Relaxed structures: Fd-3m TiW(111) [bcc (111)] on Pm-3m SrMg(111)

7 cells of TiW(111) on 4 of SrMg(111), with [12-3] along [10-1]; the film is strained by −0.4% and −0.4% in the plane and +0.4% along its normal. The learned potential PET-MAD placed the film on the substrate, for up to three pairs of terminations. DFT then relaxed up to 6 Å on each side of the interface, with the rest of the substrate held and the rest of the film rigid, and the same atoms of each slab alone.

The interface (20 Mg, 20 Sr, 56 Ti and 56 W atoms), relaxed in r2SCAN+rVV10:
152
Lattice="11.8202 0 0 -5.9101 10.2366 0 0 0 38.4" pbc="T T F"
Sr 2.956 1.704 6.564
Sr 8.867 1.704 6.564
Sr 0.001 6.822 6.564
Sr 5.911 6.822 6.564
Mg -2.95 5.117 7.932
Mg 2.96 5.117 7.932
Mg -5.905 10.235 7.932
Mg 0.005 10.235 7.932
Sr 0.004 3.409 8.961
Sr 5.914 3.409 8.961
Sr -2.952 8.527 8.961
Sr 2.959 8.527 8.961
Mg 2.961 1.704 10.109
Mg 8.871 1.704 10.109
Mg 0.006 6.823 10.109
Mg 5.916 6.823 10.109
Sr -2.955 5.116 11.412
Sr 2.955 5.116 11.412
Sr -5.91 10.235 11.412
Sr 0 10.235 11.412
Mg 6.001 3.404 12.41
Mg -0.059 3.525 12.42
Mg -3.047 8.451 12.405
Mg 2.938 8.533 12.419
Sr 2.935 1.71 13.496
Sr 9.039 1.595 13.731
Sr 5.711 6.721 13.727
Sr -0.025 7.053 13.723
Mg -2.943 5.111 15.268
Sr 6.243 2.742 15.908
Sr 0.412 4.042 15.907
Sr -3.694 8.567 15.905
Mg -0.25 0.485 16.311
Mg 3.525 5.072 16.316
Sr 2.959 8.515 16.35
Mg -0.291 9.762 16.321
Mg 2.957 1.703 16.731
Mg 9.562 2.594 17.191
Mg 6.353 5.771 17.189
Mg -1.117 6.966 17.189
W -2.947 5.108 18.42
W 7.876 0.688 18.471
W 1.377 6.449 18.474
W 5.546 8.183 18.47
W 0.458 2.157 18.579
W 4.62 3.635 18.583
W -2.093 9.528 18.58
W 10.481 0.287 19.128
W 3.9 6.126 19.128
W 0.428 8.909 19.131
W 7.204 3.187 19.165
W -0.45 4.616 19.163
W -3.766 7.517 19.163
W 2.968 1.694 19.365
Ti 5.511 1.201 19.902
Ti 2.117 4.145 19.9
Ti 2.968 8.52 19.885
Ti -4.648 9.973 19.904
Ti 9.704 2.667 20.018
Ti 6.355 5.613 20.015
Ti -1.24 7.044 20.017
Ti 7.995 0.7 21.015
Ti -2.943 5.104 21.043
Ti 1.315 6.54 21.014
Ti 5.501 8.075 21.015
Ti 0.413 2.173 21.073
Ti 4.657 3.667 21.069
Ti -2.087 9.482 21.073
W 10.536 0.232 21.929
W 7.195 3.154 21.935
W -0.414 4.623 21.933
W 3.829 6.105 21.927
W -3.79 7.539 21.934
W 0.452 8.979 21.926
W 2.967 1.694 21.968
W 5.519 1.204 22.814
W 9.721 2.667 22.818
W 2.119 4.147 22.815
W 6.346 5.597 22.818
W -1.248 7.057 22.818
W 2.97 8.518 22.804
W -4.64 9.967 22.814
Ti 8.04 0.716 23.761
Ti 0.441 2.179 23.761
Ti 4.662 3.641 23.761
Ti -2.936 5.104 23.761
Ti 1.285 6.566 23.761
Ti 5.507 8.028 23.761
Ti -2.092 9.491 23.761
Ti 10.572 0.229 24.68
Ti 2.974 1.691 24.68
Ti 7.195 3.154 24.68
Ti -0.403 4.616 24.68
Ti 3.818 6.078 24.68
Ti -3.781 7.541 24.68
Ti 0.441 9.003 24.68
W 5.507 1.204 25.599
W 9.728 2.666 25.599
W 2.13 4.128 25.599
W 6.351 5.591 25.599
W -1.248 7.053 25.599
W 2.974 8.516 25.599
W -4.625 9.978 25.599
W 8.04 0.716 26.518
W 0.441 2.179 26.518
W 4.662 3.641 26.518
W -2.936 5.104 26.518
W 1.285 6.566 26.518
W 5.507 8.028 26.518
W -2.092 9.491 26.518
Ti 10.572 0.229 27.418
Ti 2.973 1.692 27.418
Ti 7.195 3.154 27.418
Ti -0.404 4.617 27.418
Ti 3.818 6.079 27.418
Ti -3.781 7.541 27.418
Ti 0.441 9.004 27.418
Ti 5.505 1.204 28.333
Ti 9.726 2.666 28.333
Ti 2.127 4.129 28.333
Ti 6.349 5.591 28.333
Ti -1.25 7.053 28.333
Ti 2.972 8.516 28.333
Ti -4.627 9.978 28.333
W 8.039 0.716 29.276
W 0.44 2.179 29.276
W 4.661 3.641 29.276
W -2.937 5.104 29.276
W 1.284 6.566 29.276
W 5.506 8.028 29.276
W -2.093 9.491 29.276
W 10.574 0.23 30.238
W 2.975 1.692 30.238
W 7.197 3.155 30.238
W -0.402 4.617 30.238
W 3.82 6.079 30.238
W -3.779 7.542 30.238
W 0.443 9.004 30.238
Ti 5.506 1.202 30.995
Ti 9.727 2.664 30.995
Ti 2.129 4.127 30.995
Ti 6.35 5.589 30.995
Ti -1.248 7.051 30.995
Ti 2.973 8.514 30.995
Ti -4.626 9.976 30.995
Ti 8.032 0.715 31.861
Ti 0.433 2.178 31.861
Ti 4.655 3.64 31.861
Ti -2.944 5.103 31.861
Ti 1.277 6.565 31.861
Ti 5.499 8.027 31.861
Ti -2.1 9.49 31.861

The strained slab of Fd-3m TiW(111) [bcc (111)] alone (56 Ti and 56 W atoms), relaxed in r2SCAN+rVV10:
112
Lattice="11.8202 0 0 -5.9101 10.2366 0 0 0 26.88" pbc="T T F"
W 8.031 0.725 6.808
W 0.432 2.187 6.808
W 4.654 3.649 6.808
W -2.945 5.112 6.808
W 1.276 6.574 6.808
W 5.498 8.036 6.808
W -2.101 9.499 6.808
W 10.567 0.231 7.529
W 2.968 1.693 7.529
W 7.189 3.156 7.529
W -0.409 4.618 7.529
W 3.812 6.08 7.529
W -3.786 7.543 7.529
W 0.435 9.005 7.529
Ti 5.503 1.206 8.208
Ti 9.724 2.668 8.208
Ti 2.125 4.13 8.208
Ti 6.347 5.593 8.208
Ti -1.252 7.055 8.208
Ti 2.97 8.517 8.208
Ti -4.629 9.98 8.208
Ti 8.033 0.719 9.278
Ti 0.434 2.182 9.278
Ti 4.656 3.644 9.278
Ti -2.943 5.106 9.278
Ti 1.278 6.569 9.278
Ti 5.5 8.031 9.278
Ti -2.099 9.493 9.278
W 10.566 0.232 10.175
W 2.967 1.694 10.175
W 7.189 3.156 10.175
W -0.41 4.619 10.175
W 3.812 6.081 10.175
W -3.787 7.543 10.175
W 0.434 9.006 10.175
W 5.502 1.205 11.058
W 9.723 2.667 11.058
W 2.124 4.13 11.058
W 6.346 5.592 11.058
W -1.253 7.054 11.058
W 2.969 8.517 11.058
W -4.63 9.979 11.058
Ti 8.036 0.716 11.987
Ti 0.438 2.178 11.987
Ti 4.659 3.64 11.987
Ti -2.939 5.103 11.987
Ti 1.282 6.565 11.987
Ti 5.503 8.028 11.987
Ti -2.095 9.49 11.987
Ti 10.569 0.228 12.906
Ti 2.971 1.691 12.906
Ti 7.192 3.153 12.906
Ti -0.407 4.615 12.906
Ti 3.815 6.078 12.906
Ti -3.784 7.54 12.906
Ti 0.438 9.002 12.906
W 5.504 1.203 13.826
W 9.725 2.666 13.826
W 2.126 4.128 13.826
W 6.348 5.59 13.826
W -1.251 7.053 13.826
W 2.971 8.515 13.826
W -4.628 9.977 13.826
W 8.036 0.716 14.745
W 0.438 2.178 14.745
W 4.659 3.64 14.745
W -2.939 5.103 14.745
W 1.282 6.565 14.745
W 5.503 8.028 14.745
W -2.095 9.49 14.745
Ti 10.569 0.229 15.645
Ti 2.97 1.691 15.645
Ti 7.192 3.154 15.645
Ti -0.407 4.616 15.645
Ti 3.814 6.078 15.645
Ti -3.784 7.541 15.645
Ti 0.437 9.003 15.645
Ti 5.501 1.203 16.56
Ti 9.723 2.666 16.56
Ti 2.124 4.128 16.56
Ti 6.346 5.59 16.56
Ti -1.253 7.053 16.56
Ti 2.968 8.515 16.56
Ti -4.63 9.978 16.56
W 8.035 0.716 17.503
W 0.437 2.178 17.503
W 4.658 3.64 17.503
W -2.941 5.103 17.503
W 1.281 6.565 17.503
W 5.502 8.028 17.503
W -2.096 9.49 17.503
W 10.571 0.229 18.465
W 2.972 1.692 18.465
W 7.194 3.154 18.465
W -0.405 4.617 18.465
W 3.817 6.079 18.465
W -3.782 7.541 18.465
W 0.439 9.004 18.465
Ti 5.503 1.201 19.222
Ti 9.724 2.664 19.222
Ti 2.126 4.126 19.222
Ti 6.347 5.588 19.222
Ti -1.252 7.051 19.222
Ti 2.97 8.513 19.222
Ti -4.629 9.976 19.222
Ti 8.029 0.715 20.088
Ti 0.43 2.177 20.088
Ti 4.651 3.64 20.088
Ti 8.873 5.102 20.088
Ti 1.274 6.564 20.088
Ti 5.496 8.027 20.088
Ti -2.103 9.489 20.088

The interface (20 Mg, 20 Sr, 56 Ti and 56 W atoms), relaxed in r2SCAN+rVV10:
152
Lattice="11.8202 0 0 -5.9101 10.2366 0 0 0 40.32" pbc="T T F"
Sr 2.956 1.704 7.425
Sr 8.867 1.704 7.425
Sr 0.001 6.822 7.425
Sr 5.911 6.822 7.425
Mg -2.95 5.117 8.793
Mg 2.96 5.117 8.793
Mg -5.905 10.235 8.793
Mg 0.005 10.235 8.793
Sr 0.004 3.409 9.822
Sr 5.914 3.409 9.822
Sr -2.952 8.527 9.822
Sr 2.959 8.527 9.822
Mg 2.961 1.704 10.97
Mg 8.871 1.704 10.97
Mg 0.006 6.823 10.97
Mg 5.916 6.823 10.97
Sr -2.955 5.116 12.273
Sr 2.955 5.116 12.273
Sr -5.91 10.235 12.273
Sr 0 10.235 12.273
Mg 5.836 3.336 13.267
Mg -0.017 3.418 13.274
Mg -2.869 8.54 13.261
Mg 2.885 8.629 13.272
Sr 5.896 6.84 14.407
Sr 2.768 1.619 14.59
Sr 8.843 1.909 14.59
Sr 0.139 6.735 14.595
Mg 5.906 0.01 16.002
Sr 5.17 3.423 16.731
Sr -2.616 7.93 16.734
Sr 3.291 9.167 16.739
Mg 0.541 0.022 17.069
Mg 8.575 4.642 17.06
Mg 2.641 5.599 17.07
Sr -0.023 3.417 17.197
Mg 5.886 6.836 17.645
Mg 3.305 0.697 18.132
Mg 7.776 1.914 18.128
Mg 0.677 7.662 18.132
Ti 5.889 0.014 19.237
Ti 10.299 1.232 19.283
Ti 2.625 3.218 19.279
Ti -1.169 5.807 19.277
Ti 6.775 4.539 19.407
Ti 3.451 7.218 19.412
Ti -4.378 8.747 19.41
W 0.915 1.035 20.145
W 9.268 3.801 20.148
W 1.577 5.416 20.146
W 5.081 2.432 20.193
W -1.712 8.329 20.188
W 2.481 9.73 20.194
W 5.888 6.833 20.4
W -0.016 3.419 20.902
W 3.365 0.517 21.005
W 7.602 1.941 21.003
W 4.216 4.854 21.01
W -3.376 6.371 21.012
W 0.803 7.798 21.003
W 5.018 9.276 21.009
Ti 5.898 0.012 21.973
Ti 10.159 1.464 21.967
Ti 2.511 2.964 21.967
Ti 6.783 4.375 22.028
Ti -0.884 5.834 21.966
Ti 3.32 7.295 22.029
Ti -4.239 8.83 22.029
Ti 0.843 1.012 22.886
Ti 5.043 2.452 22.884
Ti 9.286 3.876 22.887
Ti 1.641 5.362 22.885
Ti -1.709 8.283 22.886
Ti 2.527 9.757 22.885
Ti 5.895 6.832 22.957
W 3.367 0.494 23.806
W 7.581 1.947 23.808
W -0.017 3.417 23.809
W 4.191 4.87 23.808
W -3.382 6.331 23.809
W 0.823 7.803 23.807
W 5.05 9.283 23.81
W 5.897 0.002 24.729
W 10.119 1.464 24.729
W 2.52 2.926 24.729
W 6.742 4.389 24.729
W -0.857 5.851 24.729
W 3.365 7.314 24.729
W -4.234 8.776 24.729
Ti 0.832 0.977 25.648
Ti 5.053 2.439 25.648
Ti 9.275 3.901 25.648
Ti 1.676 5.364 25.648
Ti 5.897 6.826 25.648
Ti -1.701 8.289 25.648
Ti 2.52 9.751 25.648
Ti 3.364 0.489 26.567
Ti 7.586 1.952 26.567
Ti -0.013 3.414 26.567
Ti 4.209 4.876 26.567
Ti -3.39 6.339 26.567
Ti 0.832 7.801 26.567
Ti 5.053 9.264 26.567
W 5.897 0.002 27.486
W 10.119 1.464 27.486
W 2.52 2.926 27.486
W 6.742 4.389 27.486
W -0.857 5.851 27.486
W 3.365 7.314 27.486
W -4.234 8.776 27.486
W 0.831 0.977 28.397
W 5.053 2.439 28.397
W 9.274 3.901 28.397
W 1.676 5.364 28.397
W 5.897 6.826 28.397
W -1.702 8.289 28.397
W 2.52 9.751 28.397
Ti 3.364 0.49 29.295
Ti 7.585 1.952 29.295
Ti -0.013 3.415 29.295
Ti 4.208 4.877 29.295
Ti -3.39 6.339 29.295
Ti 0.831 7.802 29.295
Ti 5.053 9.264 29.295
Ti 5.897 0.004 30.243
Ti 10.119 1.466 30.243
Ti 2.52 2.928 30.243
Ti 6.742 4.391 30.243
Ti -0.857 5.853 30.243
Ti 3.364 7.316 30.243
Ti -4.234 8.778 30.243
W 0.834 0.975 31.221
W 5.056 2.437 31.221
W 9.277 3.899 31.221
W 1.678 5.362 31.221
W 5.9 6.824 31.221
W -1.699 8.287 31.221
W 2.523 9.749 31.221
W 3.368 0.484 31.92
W 7.59 1.947 31.92
W -0.009 3.409 31.92
W 4.213 4.871 31.92
W -3.386 6.334 31.92
W 0.836 7.796 31.92
W 5.057 9.258 31.92
Ti 5.897 0.005 32.924
Ti 10.119 1.467 32.924
Ti 2.52 2.929 32.924
Ti 6.742 4.392 32.924
Ti -0.857 5.854 32.924
Ti 3.364 7.317 32.924
Ti -4.234 8.779 32.924

The strained slab of Fd-3m TiW(111) [bcc (111)] alone (56 Ti and 56 W atoms), relaxed in r2SCAN+rVV10:
112
Lattice="11.8202 0 0 -5.9101 10.2366 0 0 0 26.88" pbc="T T F"
Ti 5.88 0.013 6.618
Ti 10.102 1.475 6.618
Ti 2.503 2.938 6.618
Ti 6.724 4.4 6.618
Ti -0.874 5.862 6.618
Ti 3.347 7.325 6.618
Ti -4.251 8.787 6.618
W 0.817 0.988 7.632
W 5.039 2.45 7.632
W 9.26 3.913 7.632
W 1.661 5.375 7.632
W 5.883 6.837 7.632
W -1.716 8.3 7.632
W 2.506 9.762 7.632
W 3.358 0.498 8.317
W 7.58 1.96 8.317
W -0.019 3.423 8.317
W 4.202 4.885 8.317
W -3.396 6.347 8.317
W 0.825 7.81 8.317
W 5.047 9.272 8.317
Ti 5.89 0.011 9.282
Ti 10.112 1.474 9.282
Ti 2.513 2.936 9.282
Ti 6.734 4.399 9.282
Ti -0.864 5.861 9.282
Ti 3.357 7.323 9.282
Ti -4.242 8.786 9.282
Ti 0.824 0.984 10.225
Ti 5.045 2.446 10.225
Ti 9.267 3.909 10.225
Ti 1.668 5.371 10.225
Ti 5.89 6.834 10.225
Ti -1.709 8.296 10.225
Ti 2.513 9.758 10.225
W 3.358 0.497 11.143
W 7.58 1.959 11.143
W -0.019 3.421 11.143
W 4.203 4.884 11.143
W -3.396 6.346 11.143
W 0.826 7.809 11.143
W 5.047 9.271 11.143
W 5.893 0.006 12.06
W 10.115 1.469 12.06
W 2.516 2.931 12.06
W 6.737 4.394 12.06
W -0.861 5.856 12.06
W 3.36 7.318 12.06
W -4.238 8.781 12.06
Ti 0.827 0.981 12.979
Ti 5.049 2.444 12.979
Ti 9.27 3.906 12.979
Ti 1.672 5.369 12.979
Ti 5.893 6.831 12.979
Ti -1.705 8.293 12.979
Ti 2.516 9.756 12.979
Ti 3.36 0.494 13.898
Ti 7.582 1.956 13.898
Ti -0.017 3.419 13.898
Ti 4.205 4.881 13.898
Ti -3.394 6.343 13.898
Ti 0.827 7.806 13.898
Ti 5.049 9.268 13.898
W 5.893 0.006 14.817
W 10.115 1.469 14.817
W 2.516 2.931 14.817
W 6.737 4.394 14.817
W -0.861 5.856 14.817
W 3.36 7.318 14.817
W -4.238 8.781 14.817
W 0.827 0.981 15.728
W 5.048 2.444 15.728
W 9.27 3.906 15.728
W 1.671 5.368 15.728
W 5.893 6.831 15.728
W -1.706 8.293 15.728
W 2.516 9.756 15.728
Ti 3.36 0.495 16.626
Ti 7.581 1.957 16.626
Ti -0.017 3.419 16.626
Ti 4.204 4.882 16.626
Ti -3.395 6.344 16.626
Ti 0.827 7.806 16.626
Ti 5.048 9.269 16.626
Ti 5.893 0.008 17.574
Ti 10.115 1.471 17.574
Ti 2.516 2.933 17.574
Ti 6.737 4.395 17.574
Ti -0.861 5.858 17.574
Ti 3.36 7.32 17.574
Ti -4.239 8.783 17.574
W 0.83 0.979 18.552
W 5.051 2.442 18.552
W 9.273 3.904 18.552
W 1.674 5.366 18.552
W 5.896 6.829 18.552
W -1.703 8.291 18.552
W 2.518 9.754 18.552
W 3.364 0.489 19.251
W 7.586 1.951 19.251
W -0.013 3.414 19.251
W 4.208 4.876 19.251
W -3.39 6.338 19.251
W 0.831 7.801 19.251
W 5.053 9.263 19.251
Ti 5.893 0.009 20.255
Ti 10.115 1.472 20.255
Ti 2.516 2.934 20.255
Ti 6.737 4.397 20.255
Ti -0.861 5.859 20.255
Ti 3.36 7.321 20.255
Ti -4.238 8.784 20.255

The interface (20 Mg, 20 Sr, 56 Ti and 56 W atoms), relaxed in r2SCAN+rVV10:
152
Lattice="11.8202 0 0 -5.9101 10.2366 0 0 0 38.4" pbc="T T F"
Sr 2.956 1.704 6.586
Sr 8.867 1.704 6.586
Sr 0.001 6.822 6.586
Sr 5.911 6.822 6.586
Mg -2.95 5.117 7.954
Mg 2.96 5.117 7.954
Mg -5.905 10.235 7.954
Mg 0.005 10.235 7.954
Sr 0.004 3.409 8.983
Sr 5.914 3.409 8.983
Sr -2.952 8.527 8.983
Sr 2.959 8.527 8.983
Mg 2.961 1.704 10.131
Mg 8.871 1.704 10.131
Mg 0.006 6.823 10.131
Mg 5.916 6.823 10.131
Sr -2.955 5.116 11.434
Sr 2.955 5.116 11.434
Sr -5.91 10.235 11.434
Sr 0 10.235 11.434
Mg 5.865 3.35 12.405
Mg -2.893 8.553 12.413
Mg 2.884 8.591 12.405
Mg -0.017 3.418 12.456
Sr 5.897 6.834 13.542
Sr 2.802 1.647 13.739
Sr 8.848 1.877 13.743
Sr 0.108 6.742 13.753
Mg 5.894 0.009 15.255
Sr 5.232 3.465 15.834
Sr -2.666 7.95 15.848
Sr 3.284 9.1 15.822
Mg -5.363 10.186 16.035
Mg 8.533 4.659 16.068
Mg 2.702 5.64 16.077
Sr -0.009 3.411 16.398
Mg 5.897 6.848 16.743
Mg 3.295 0.719 17.308
Mg 7.783 1.899 17.307
Mg 0.672 7.653 17.315
Ti 10.394 1.007 18.415
Ti 2.754 3.402 18.433
Ti -1.37 5.807 18.433
Ti 5.878 0.004 18.465
Ti 6.767 4.754 18.538
Ti 3.654 7.14 18.543
Ti -4.565 8.672 18.544
Ti 0.979 1.09 19.216
Ti 9.263 3.718 19.214
Ti 1.527 5.47 19.221
Ti 5.088 2.431 19.307
Ti -1.701 8.323 19.304
Ti 2.481 9.742 19.298
Ti 5.905 6.838 19.743
W 3.377 0.52 20.231
W 7.595 1.932 20.237
W -0.014 3.426 20.156
W 4.178 4.85 20.213
W -3.337 6.333 20.212
W 0.802 7.811 20.237
W 5.033 9.323 20.22
W 5.9 0.008 21.129
W 10.146 1.488 21.105
W 2.5 2.945 21.107
W -0.85 5.826 21.109
W 6.771 4.346 21.151
W 3.309 7.321 21.159
W -4.2 8.83 21.154
Ti 0.848 1.001 22.034
Ti 9.288 3.89 22.038
Ti 1.667 5.368 22.04
Ti 5.035 2.464 22.056
Ti -1.702 8.263 22.054
Ti 2.559 9.769 22.056
Ti 5.903 6.832 22.152
Ti -0.01 3.421 22.946
Ti 3.377 0.494 22.96
Ti 7.583 1.953 22.96
Ti 4.195 4.871 22.965
Ti -3.368 6.329 22.963
Ti 0.84 7.814 22.96
Ti 5.061 9.293 22.967
W 5.902 0.005 23.881
W 10.124 1.468 23.881
W 2.525 2.93 23.881
W 6.747 4.392 23.881
W -0.852 5.855 23.881
W 3.369 7.317 23.881
W -4.23 8.78 23.881
W 0.836 0.98 24.801
W 5.058 2.442 24.801
W 9.279 3.905 24.801
W 1.681 5.367 24.801
W 5.902 6.83 24.801
W -1.697 8.292 24.801
W 2.525 9.754 24.801
Ti 3.369 0.493 25.72
Ti 7.591 1.955 25.72
Ti -0.008 3.417 25.72
Ti 4.214 4.88 25.72
Ti -3.385 6.342 25.72
Ti 0.836 7.805 25.72
Ti 5.058 9.267 25.72
Ti 5.902 0.005 26.639
Ti 10.124 1.468 26.639
Ti 2.525 2.93 26.639
Ti 6.747 4.392 26.639
Ti -0.852 5.855 26.639
Ti 3.369 7.317 26.639
Ti -4.23 8.78 26.639
W 0.836 0.979 27.548
W 5.057 2.442 27.548
W 9.279 3.904 27.548
W 1.68 5.367 27.548
W 5.901 6.829 27.548
W -1.697 8.291 27.548
W 2.524 9.754 27.548
W 3.369 0.491 28.456
W 7.59 1.954 28.456
W -0.009 3.416 28.456
W 4.213 4.878 28.456
W -3.386 6.341 28.456
W 0.836 7.803 28.456
W 5.057 9.265 28.456
Ti 5.902 0.005 29.354
Ti 10.123 1.468 29.354
Ti 2.525 2.93 29.354
Ti 6.746 4.393 29.354
Ti -0.852 5.855 29.354
Ti 3.369 7.317 29.354
Ti -4.23 8.78 29.354
Ti 0.838 0.979 30.431
Ti 5.059 2.442 30.431
Ti 9.281 3.904 30.431
Ti 1.682 5.366 30.431
Ti 5.903 6.829 30.431
Ti -1.695 8.291 30.431
Ti 2.526 9.753 30.431
W 3.371 0.491 31.123
W 7.593 1.953 31.123
W -0.006 3.416 31.123
W 4.215 4.878 31.123
W -3.383 6.34 31.123
W 0.838 7.803 31.123
W 5.06 9.265 31.123
W 5.9 0.004 31.836
W 10.122 1.467 31.836
W 2.523 2.929 31.836
W 6.745 4.392 31.836
W -0.854 5.854 31.836
W 3.368 7.316 31.836
W -4.231 8.779 31.836

The strained slab of Fd-3m TiW(111) [bcc (111)] alone (56 Ti and 56 W atoms), relaxed in r2SCAN+rVV10:
112
Lattice="11.8202 0 0 -5.9101 10.2366 0 0 0 26.88" pbc="T T F"
Ti 5.878 0.039 6.769
Ti 10.099 1.502 6.769
Ti 2.501 2.964 6.769
Ti 6.722 4.426 6.769
Ti -0.877 5.889 6.769
Ti 3.345 7.351 6.769
Ti -4.254 8.813 6.769
Ti 0.839 0.995 7.684
Ti 5.061 2.458 7.684
Ti 9.282 3.92 7.684
Ti 1.683 5.383 7.684
Ti 5.905 6.845 7.684
Ti -1.694 8.307 7.684
Ti 2.528 9.77 7.684
W 3.375 0.504 8.434
W 7.596 1.967 8.434
W -0.002 3.429 8.434
W 4.219 4.892 8.434
W -3.38 6.354 8.434
W 0.842 7.816 8.434
W 5.063 9.279 8.434
W 5.909 0.014 9.37
W 10.13 1.476 9.37
W 2.532 2.939 9.37
W 6.753 4.401 9.37
W -0.846 5.864 9.37
W 3.376 7.326 9.37
W -4.223 8.788 9.37
Ti 0.844 0.985 10.328
Ti 5.066 2.447 10.328
Ti 9.287 3.909 10.328
Ti 1.688 5.372 10.328
Ti 5.91 6.834 10.328
Ti -1.689 8.296 10.328
Ti 2.533 9.759 10.328
Ti 3.373 0.497 11.204
Ti 7.595 1.959 11.204
Ti -0.004 3.421 11.204
Ti 4.217 4.884 11.204
Ti -3.381 6.346 11.204
Ti 0.84 7.809 11.204
Ti 5.062 9.271 11.204
W 5.9 0.009 12.135
W 10.121 1.472 12.135
W 2.522 2.934 12.135
W 6.744 4.396 12.135
W -0.855 5.859 12.135
W 3.367 7.321 12.135
W -4.232 8.784 12.135
W 0.834 0.984 13.054
W 5.055 2.447 13.054
W 9.277 3.909 13.054
W 1.678 5.371 13.054
W 5.9 6.834 13.054
W -1.699 8.296 13.054
W 2.522 9.758 13.054
Ti 3.367 0.497 13.973
Ti 7.588 1.959 13.973
Ti -0.011 3.422 13.973
Ti 4.211 4.884 13.973
Ti -3.388 6.346 13.973
Ti 0.834 7.809 13.973
Ti 5.055 9.271 13.973
Ti 5.9 0.009 14.892
Ti 10.121 1.472 14.892
Ti 2.522 2.934 14.892
Ti 6.744 4.396 14.892
Ti -0.855 5.859 14.892
Ti 3.367 7.321 14.892
Ti -4.232 8.784 14.892
W 0.833 0.984 15.801
W 5.054 2.446 15.801
W 9.276 3.908 15.801
W 1.677 5.371 15.801
W 5.899 6.833 15.801
W -1.7 8.295 15.801
W 2.522 9.758 15.801
W 3.366 0.495 16.709
W 7.588 1.958 16.709
W -0.011 3.42 16.709
W 4.21 4.883 16.709
W -3.388 6.345 16.709
W 0.833 7.807 16.709
W 5.055 9.27 16.709
Ti 5.899 0.009 17.608
Ti 10.121 1.472 17.608
Ti 2.522 2.934 17.608
Ti 6.744 4.397 17.608
Ti -0.855 5.859 17.608
Ti 3.366 7.321 17.608
Ti -4.232 8.784 17.608
Ti 0.835 0.983 18.684
Ti 5.056 2.446 18.684
Ti 9.278 3.908 18.684
Ti 1.679 5.37 18.684
Ti 5.901 6.833 18.684
Ti -1.698 8.295 18.684
Ti 2.524 9.757 18.684
W 3.368 0.495 19.376
W 7.59 1.957 19.376
W -0.009 3.42 19.376
W 4.213 4.882 19.376
W -3.386 6.345 19.376
W 0.836 7.807 19.376
W 5.057 9.269 19.376
W 5.898 0.009 20.089
W 10.119 1.471 20.089
W 2.521 2.933 20.089
W 6.742 4.396 20.089
W -0.857 5.858 20.089
W 3.365 7.32 20.089
W -4.234 8.783 20.089
